Relaxed structures: FeSn2 with Sb on 8 of 16 Sn sites

The cell and atoms relaxed within their starting symmetry. The learned potential PET-MAD chose the sites of any additives.

The crystal (Fe4Sb4Sn4), relaxed in r2SCAN:
{"group": "Pbcm", "cell": {"a": 6.676, "b": 6.656, "c": 5.419}, "sites": [["Fe", "4c", 0.2407, 0.25, 0], ["Sb", "4d", 0.0974, 0.5945, 0.25], ["Sn", "4d", 0.4169, 0.5848, 0.75]]}
